Relaxed structures from a DFT study of Ga on Si's site at the 30° Shockley partial in Si (Fd-3m)

They can include metastable forms and reference structures, such as a clean host or a free molecule. Learned potentials proposed many of the starting structures, and made any amorphous part.

The defect in the dipole's cell (GaSi575, charge +1), relaxed in r2SCAN:
576
Lattice="20.5541 -18.8822 0.9265 19.5229 18.8822 -0.7957 0 0 15.3992" pbc="T T T"
Si 11.989 9.028 -0.317
Si 27.568 9.823 -0.267
Si 16.497 5.889 -0.152
Si 25.384 6.669 -0.178
Si 25.361 9.019 -0.188
Si 14.229 9.81 -0.201
Si 14.253 12.179 -0.178
Si 16.55 3.531 -0.085
Si 23.229 3.527 -0.074
Si 23.173 5.882 -0.128
Si 18.723 6.666 -0.125
Si 18.704 9.025 -0.14
Si 20.928 9.804 -0.138
Si 20.937 12.163 -0.109
Si 23.156 12.948 -0.137
Si 16.495 12.952 -0.116
Si 23.194 15.306 -0.068
Si 21.02 2.74 -0.048
Si 16.559 15.314 -0.038
Si 18.8 16.105 -0.02
Si 12.377 -0.411 0.14
Si 18.916 -0.397 0.081
Si 14.55 0.388 0.068
Si 21.122 0.384 0.06
Si 12.421 -2.779 0.266
Si 25.771 -2.751 0.251
Si 28.102 -6.674 0.404
Si 10.287 -6.035 0.434
Si 10.282 -3.726 0.433
Ga 30.341 -3.434 0.422
Si 30.324 -5.854 0.509
Si 8.047 -6.727 0.551
Si 5.876 -2.772 0.665
Si 5.953 -0.391 0.843
Si 32.628 -2.707 0.852
Si 3.787 0.411 0.939
Si 39.554 -0.41 1.068
Si 37.361 0.395 1.126
Si 4.065 2.765 1.165
Si 6.332 3.531 1.242
Si 32.851 -0.381 1.303
Si 6.378 5.896 1.321
Si 33.119 3.604 1.44
Si 33.136 5.943 1.486
Si 8.626 6.648 1.52
Si 28.703 6.715 1.61
Si 28.688 9.053 1.63
Si 10.88 9.833 1.59
Si 9.184 -0.624 1.713
Si 10.948 2.694 1.679
Si 30.911 2.861 1.656
Si 13.134 5.879 1.68
Si 26.506 5.894 1.734
Si 15.353 9.031 1.736
Si 24.252 9.798 1.746
Si 24.353 2.742 1.85
Si 13.172 3.515 1.762
Si 26.553 3.54 1.785
Si 19.841 5.881 1.808
Si 15.365 6.667 1.758
Si 22.059 6.662 1.797
Si 22.036 9.017 1.784
Si 17.586 9.808 1.782
Si 24.252 12.149 1.771
Si 17.604 12.17 1.811
Si 19.833 12.952 1.825
Si 24.484 0.387 1.936
Si 17.679 2.744 1.862
Si 19.897 3.524 1.866
Si 19.888 15.311 1.901
Si 22.112 16.107 1.878
Si 15.596 -0.4 2.042
Si 22.277 -0.401 1.976
Si 28.835 -0.388 1.951
Si 11.244 0.368 2.037
Si 17.802 0.39 2.003
Si 17.966 -16.117 2.104
Si 20.189 -15.32 2.081
Si 20.181 -3.534 2.113
Si 15.725 -2.755 2.129
Si 22.399 -2.755 2.118
Si 20.243 -12.961 2.157
Si 15.824 -12.159 2.21
Si 22.472 -12.178 2.171
Si 15.825 -9.809 2.234
Si 22.491 -9.816 2.201
Si 18.041 -9.027 2.197
Si 24.722 -9.038 2.246
Si 18.019 -6.672 2.182
Si 24.719 -6.674 2.224
Si 13.571 -5.907 2.244
Si 20.237 -5.89 2.172
Si 13.526 -3.552 2.192
Si 26.91 -3.518 2.229
Si 11.389 -9.067 2.35
Si 26.95 -5.886 2.297
Si 9.168 -2.883 2.325
Si 29.12 -2.704 2.32
Si 30.901 0.599 2.265
Si 29.202 -9.852 2.402
Si 11.375 -6.728 2.37
Si 31.446 -6.674 2.454
Si 6.941 -5.957 2.495
Si 6.96 -3.618 2.541
Si 33.692 -5.904 2.664
Si 33.764 -3.536 2.741
Si 7.255 0.368 2.694
Si 36.023 -2.779 2.83
Si 2.718 -0.406 2.856
Si 0.526 0.399 2.913
Si 36.296 -0.423 3.046
Si 34.135 0.393 3.147
Si 7.477 2.707 3.151
Si 34.206 2.769 3.321
Si 32.03 6.714 3.429
Si 9.747 3.433 3.537
Si 29.796 3.711 3.545
Si 9.752 5.824 3.478
Si 29.79 6.02 3.545
Si 11.993 9.021 3.537
Si 11.988 6.643 3.582
Si 27.582 9.809 3.583
Si 14.316 2.736 3.728
Si 27.652 2.774 3.717
Si 16.492 5.884 3.699
Si 23.182 5.881 3.719
Si 18.718 6.664 3.725
Si 25.394 6.672 3.668
Si 18.703 9.024 3.708
Si 25.367 9.024 3.66
Si 14.228 9.812 3.652
Si 20.927 9.806 3.711
Si 14.248 12.183 3.674
Si 20.943 12.166 3.739
Si 16.492 12.951 3.74
Si 23.165 12.951 3.71
Si 27.702 0.409 3.838
Si 21.027 2.742 3.799
Si 16.542 3.525 3.767
Si 23.237 3.526 3.773
Si 16.559 15.312 3.827
Si 23.216 15.31 3.777
Si 18.794 16.105 3.841
Si 18.957 -0.396 3.919
Si 25.532 -0.401 3.909
Si 14.438 0.385 3.949
Si 21.162 0.387 3.897
Si 21.277 -16.115 4.002
Si 23.518 -15.32 4.022
Si 19.057 -2.751 4.028
Si 12.224 -0.428 4.046
Si 16.887 -15.312 4.05
Si 16.923 -12.956 4.119
Si 23.579 -12.96 4.099
Si 19.14 -12.171 4.09
Si 19.149 -9.813 4.119
Si 21.372 -9.032 4.122
Si 21.355 -6.674 4.106
Si 16.905 -5.893 4.108
Si 23.58 -5.897 4.133
Si 16.849 -3.539 4.053
Si 23.519 -3.539 4.071
Si 12.414 -2.775 4.122
Si 25.736 -2.751 4.107
Si 25.82 -12.185 4.163
Si 12.509 -9.836 4.247
Si 25.847 -9.817 4.184
Si 14.715 -9.031 4.168
Si 14.694 -6.68 4.158
Si 28.098 -6.656 4.249
Si 28.087 -9.037 4.3
Si 10.244 -5.916 4.291
Si 30.337 -5.837 4.344
Si 10.223 -3.555 4.296
Si 30.337 -3.445 4.284
Si 8.044 -6.726 4.403
Si 5.918 -2.791 4.507
Si 6.133 -0.429 4.631
Si 32.629 -2.738 4.656
Si 3.924 0.393 4.743
Si 30.94 0.605 4.721
Si 32.992 -0.409 5.035
Si 39.496 -0.408 4.959
Si 37.302 0.396 5.029
Si 4.085 2.757 5.004
Si 6.346 3.522 5.075
Si 6.387 5.891 5.161
Si 33.135 3.612 5.262
Si 33.142 5.949 5.332
Si 30.935 2.858 5.377
Si 8.632 6.648 5.365
Si 10.876 9.843 5.431
Si 10.921 2.68 5.545
Si 13.126 5.866 5.536
Si 28.699 6.719 5.507
Si 28.688 9.056 5.503
Si 13.158 3.498 5.618
Si 26.543 3.55 5.64
Si 26.499 5.902 5.594
Si 15.359 6.659 5.609
Si 22.061 6.662 5.643
Si 15.352 9.024 5.586
Si 22.035 9.017 5.632
Si 17.586 9.803 5.632
Si 24.251 9.797 5.595
Si 24.248 12.146 5.624
Si 28.989 -0.363 5.687
Si 17.683 2.745 5.708
Si 24.346 2.744 5.708
Si 19.899 3.526 5.713
Si 19.843 5.882 5.655
Si 17.608 12.164 5.659
Si 19.838 12.95 5.672
Si 19.9 15.309 5.747
Si 22.125 16.108 5.72
Si 15.631 -0.401 5.846
Si 17.827 0.391 5.824
Si 24.447 0.389 5.83
Si 20.183 -15.318 5.939
Si 22.249 -0.401 5.854
Si 17.957 -16.117 5.964
Si 20.24 -12.959 6.01
Si 22.469 -12.172 6.024
Si 18.041 -9.026 6.049
Si 18.016 -6.672 6.037
Si 20.233 -5.892 6.025
Si 13.531 -3.556 6.04
Si 20.172 -3.535 5.968
Si 15.729 -2.756 5.97
Si 22.386 -2.755 5.975
Si 11.089 0.349 5.987
Si 15.828 -12.156 6.056
Si 15.825 -9.806 6.085
Si 22.491 -9.811 6.051
Si 24.725 -9.032 6.098
Si 24.72 -6.667 6.072
Si 13.576 -5.91 6.087
Si 26.955 -5.878 6.147
Si 26.921 -3.509 6.06
Si 29.161 -2.695 6.139
Si 11.389 -9.069 6.176
Si 11.378 -6.732 6.171
Si 29.203 -9.851 6.251
Si 31.443 -6.655 6.314
Si 6.935 -5.959 6.35
Si 9.143 -2.873 6.302
Si 6.943 -3.621 6.42
Si 33.689 -5.899 6.521
Si 33.728 -3.529 6.605
Si 7.091 0.397 6.646
Si 35.993 -2.768 6.678
Si 2.781 -0.405 6.654
Si 0.586 0.4 6.725
Si 36.155 -0.403 6.939
Si 9.14 -0.621 6.957
Si 7.448 2.726 7.021
Si 33.944 0.416 7.052
Si 34.16 2.779 7.175
Si 9.745 5.832 7.332
Si 32.032 6.715 7.277
Si 9.732 3.443 7.393
Si 29.855 3.542 7.381
Si 29.832 5.903 7.388
Si 11.983 6.65 7.43
Si 11.99 9.031 7.383
Si 27.567 9.823 7.433
Si 16.498 5.888 7.548
Si 25.381 6.674 7.521
Si 25.36 9.023 7.511
Si 14.23 9.81 7.499
Si 14.254 12.179 7.522
Si 27.856 0.416 7.628
Si 14.33 2.734 7.574
Si 27.663 2.763 7.554
Si 16.549 3.53 7.614
Si 23.226 3.529 7.625
Si 23.172 5.883 7.571
Si 18.724 6.665 7.575
Si 18.705 9.024 7.56
Si 20.928 9.804 7.562
Si 20.938 12.163 7.591
Si 23.157 12.948 7.562
Si 16.496 12.951 7.584
Si 23.198 15.306 7.631
Si 25.641 -0.397 7.727
Si 21.017 2.741 7.651
Si 16.558 15.312 7.662
Si 18.8 16.105 7.68
Si 21.292 -16.114 7.845
Si 12.377 -0.411 7.84
Si 18.913 -0.397 7.78
Si 14.551 0.386 7.768
Si 21.118 0.386 7.759
Si 16.861 -15.32 7.905
Si 23.53 -15.322 7.862
Si 23.585 -12.961 7.943
Si 19.133 -12.175 7.942
Si 16.837 -3.537 7.906
Si 23.534 -3.534 7.912
Si 19.043 -2.752 7.88
Si 16.912 -12.96 7.97
Si 25.826 -12.191 8.007
Si 19.149 -9.815 7.969
Si 25.848 -9.821 8.032
Si 14.708 -9.034 8.019
Si 21.373 -9.032 7.973
Si 14.683 -6.683 8.011
Si 21.359 -6.673 7.955
Si 16.894 -5.893 7.96
Si 23.586 -5.893 7.982
Si 12.421 -2.779 7.965
Si 25.761 -2.748 7.95
Si 12.494 -9.821 8.098
Si 28.091 -6.657 8.103
Si 10.287 -6.035 8.134
Si 10.282 -3.726 8.133
Si 30.327 -3.443 8.141
Si 28.087 -9.038 8.15
Si 30.326 -5.835 8.206
Si 8.047 -6.726 8.251
Si 5.879 -2.772 8.365
Si 32.599 -2.721 8.534
Si 5.954 -0.391 8.543
Si 3.789 0.413 8.639
Si 39.553 -0.409 8.768
Si 37.359 0.395 8.827
Si 4.066 2.766 8.864
Si 6.333 3.533 8.942
Si 32.822 -0.38 8.991
Si 6.378 5.898 9.021
Si 33.117 3.605 9.14
Si 33.136 5.944 9.186
Si 8.627 6.651 9.219
Si 28.702 6.716 9.309
Si 28.688 9.055 9.33
Si 10.876 9.843 9.282
Si 9.185 -0.624 9.413
Si 10.948 2.694 9.379
Si 30.908 2.87 9.354
Si 13.135 5.877 9.378
Si 26.504 5.899 9.432
Si 15.353 9.032 9.437
Si 24.252 9.799 9.447
Si 24.351 2.744 9.548
Si 13.173 3.514 9.46
Si 26.548 3.547 9.481
Si 19.841 5.881 9.509
Si 15.365 6.668 9.458
Si 22.059 6.662 9.498
Si 22.036 9.017 9.484
Si 17.586 9.808 9.481
Si 24.252 12.149 9.471
Si 17.603 12.169 9.512
Si 19.833 12.952 9.524
Si 28.832 -0.38 9.638
Si 24.479 0.389 9.634
Si 17.678 2.744 9.562
Si 19.897 3.525 9.567
Si 19.892 15.31 9.598
Si 22.115 16.107 9.576
Si 15.595 -0.4 9.742
Si 22.273 -0.4 9.673
Si 11.244 0.368 9.736
Si 17.801 0.39 9.704
Si 17.966 -16.117 9.803
Si 20.19 -15.32 9.781
Si 20.176 -3.534 9.811
Si 15.724 -2.755 9.83
Si 22.392 -2.755 9.815
Si 20.243 -12.961 9.857
Si 15.824 -12.159 9.91
Si 22.472 -12.178 9.871
Si 15.824 -9.809 9.934
Si 22.491 -9.816 9.9
Si 18.04 -9.027 9.897
Si 24.723 -9.038 9.947
Si 18.018 -6.672 9.882
Si 24.713 -6.675 9.924
Si 13.57 -5.906 9.944
Si 20.236 -5.891 9.872
Si 13.525 -3.552 9.893
Si 26.905 -3.524 9.916
Si 11.388 -9.066 10.05
Si 26.945 -5.888 10.004
Si 9.169 -2.883 10.025
Si 29.132 -2.708 9.995
Si 30.892 0.612 9.969
Si 29.201 -9.849 10.104
Si 11.374 -6.727 10.07
Si 31.445 -6.655 10.169
Si 6.941 -5.957 10.195
Si 6.961 -3.618 10.242
Si 33.696 -5.905 10.366
Si 7.256 0.368 10.393
Si 33.739 -3.539 10.45
Si 36.01 -2.777 10.519
Si 2.719 -0.406 10.555
Si 0.527 0.4 10.612
Si 36.289 -0.422 10.744
Si 34.12 0.377 10.846
Si 7.477 2.707 10.85
Si 34.2 2.758 11.017
Si 32.03 6.715 11.129
Si 9.747 3.434 11.236
Si 29.795 3.713 11.246
Si 9.752 5.825 11.177
Si 29.789 6.022 11.245
Si 11.993 9.022 11.23
Si 11.988 6.643 11.276
Si 27.582 9.809 11.283
Si 14.316 2.736 11.427
Si 27.65 2.775 11.406
Si 16.492 5.884 11.399
Si 23.183 5.881 11.419
Si 18.718 6.664 11.425
Si 25.394 6.672 11.369
Si 18.703 9.024 11.409
Si 25.368 9.023 11.361
Si 14.227 9.815 11.351
Si 20.927 9.806 11.411
Si 14.245 12.187 11.382
Si 20.943 12.165 11.439
Si 16.49 12.953 11.439
Si 23.165 12.95 11.41
Si 27.692 0.413 11.527
Si 21.028 2.741 11.499
Si 16.542 3.525 11.467
Si 23.237 3.525 11.473
Si 16.558 15.314 11.517
Si 23.216 15.31 11.476
Si 18.794 16.105 11.533
Si 18.957 -0.395 11.618
Si 25.524 -0.4 11.605
Si 14.438 0.385 11.649
Si 21.163 0.387 11.598
Si 21.278 -16.115 11.701
Si 16.882 -15.317 11.749
Si 23.518 -15.32 11.721
Si 19.058 -2.751 11.728
Si 12.224 -0.428 11.746
Si 16.92 -12.959 11.818
Si 23.579 -12.96 11.799
Si 19.138 -12.173 11.79
Si 19.148 -9.814 11.819
Si 21.372 -9.033 11.822
Si 21.355 -6.675 11.806
Si 16.905 -5.893 11.808
Si 23.581 -5.898 11.835
Si 16.849 -3.539 11.753
Si 23.52 -3.54 11.759
Si 12.414 -2.775 11.823
Si 25.736 -2.75 11.801
Si 25.82 -12.185 11.863
Si 12.509 -9.835 11.947
Si 25.847 -9.817 11.885
Si 14.715 -9.03 11.868
Si 14.694 -6.68 11.857
Si 28.086 -9.036 12.003
Si 28.095 -6.656 11.956
Si 10.244 -5.915 11.991
Si 10.223 -3.554 11.997
Si 30.328 -3.442 11.984
Si 8.044 -6.726 12.103
Si 30.332 -5.834 12.061
Si 5.918 -2.791 12.207
Si 6.133 -0.429 12.331
Si 32.62 -2.741 12.374
Si 3.925 0.393 12.442
Si 30.929 0.605 12.425
Si 32.982 -0.411 12.744
Si 39.495 -0.409 12.655
Si 37.299 0.395 12.728
Si 4.085 2.756 12.704
Si 6.346 3.521 12.775
Si 6.386 5.889 12.861
Si 33.134 3.61 12.96
Si 33.142 5.947 13.03
Si 30.934 2.858 13.077
Si 8.631 6.647 13.064
Si 10.879 9.835 13.124
Si 10.921 2.681 13.244
Si 13.125 5.868 13.233
Si 28.7 6.718 13.208
Si 28.688 9.055 13.204
Si 13.157 3.5 13.316
Si 26.547 3.543 13.339
Si 26.501 5.896 13.293
Si 15.358 6.66 13.308
Si 22.061 6.661 13.343
Si 15.351 9.025 13.285
Si 22.035 9.016 13.332
Si 17.585 9.804 13.331
Si 24.251 9.796 13.295
Si 24.248 12.146 13.324
Si 28.967 -0.363 13.367
Si 17.683 2.745 13.408
Si 24.348 2.742 13.408
Si 19.9 3.526 13.413
Si 19.843 5.882 13.355
Si 17.607 12.166 13.359
Si 19.837 12.95 13.371
Si 19.896 15.309 13.443
Si 22.122 16.108 13.418
Si 15.631 -0.4 13.546
Si 17.828 0.391 13.524
Si 24.45 0.387 13.532
Si 20.182 -15.319 13.637
Si 22.251 -0.402 13.554
Si 17.957 -16.118 13.662
Si 20.239 -12.96 13.709
Si 22.468 -12.173 13.723
Si 18.041 -9.026 13.748
Si 18.017 -6.672 13.736
Si 20.235 -5.891 13.725
Si 13.533 -3.556 13.74
Si 20.178 -3.535 13.666
Si 26.921 -3.501 13.745
Si 15.731 -2.756 13.67
Si 22.395 -2.756 13.672
Si 11.089 0.35 13.686
Si 15.828 -12.157 13.755
Si 15.826 -9.806 13.784
Si 22.491 -9.812 13.751
Si 24.724 -9.032 13.799
Si 24.725 -6.666 13.773
Si 13.576 -5.91 13.786
Si 29.141 -2.674 13.823
Si 11.389 -9.069 13.876
Si 11.378 -6.731 13.871
Si 26.959 -5.873 13.855
Si 29.203 -9.853 13.953
Si 31.44 -6.67 14.027
Si 6.934 -5.959 14.05
Si 9.142 -2.873 14.002
Si 6.942 -3.622 14.121
Si 33.682 -5.893 14.227
Si 33.742 -3.52 14.323
Si 7.09 0.397 14.346
Si 36.002 -2.769 14.369
Si 2.78 -0.405 14.353
Si 0.585 0.398 14.423
Si 36.156 -0.405 14.637
Si 9.14 -0.621 14.656
Si 7.448 2.726 14.72
Si 33.946 0.419 14.756
Si 34.162 2.78 14.872
Si 9.745 5.831 15.031
Si 32.032 6.713 14.977
Si 9.731 3.443 15.092
Si 29.856 3.538 15.085
Si 29.833 5.9 15.089
Si 11.983 6.649 15.13
Si 27.861 0.408 15.333
Si 14.329 2.736 15.274
Si 27.665 2.755 15.256
Si 25.645 -0.399 15.428
Si 21.29 -16.117 15.544
Si 16.862 -15.319 15.603
Si 23.528 -15.325 15.561
Si 23.582 -12.966 15.643
Si 19.134 -12.174 15.641
Si 16.841 -3.537 15.605
Si 23.542 -3.532 15.613
Si 19.05 -2.752 15.579
Si 16.913 -12.96 15.67
Si 25.821 -12.198 15.707
Si 19.15 -9.815 15.669
Si 25.844 -9.831 15.732
Si 14.709 -9.035 15.719
Si 21.374 -9.031 15.673
Si 14.683 -6.683 15.71
Si 21.362 -6.672 15.655
Si 16.895 -5.893 15.659
Si 23.589 -5.892 15.682
Si 12.495 -9.822 15.797
Si 28.076 -9.048 15.85
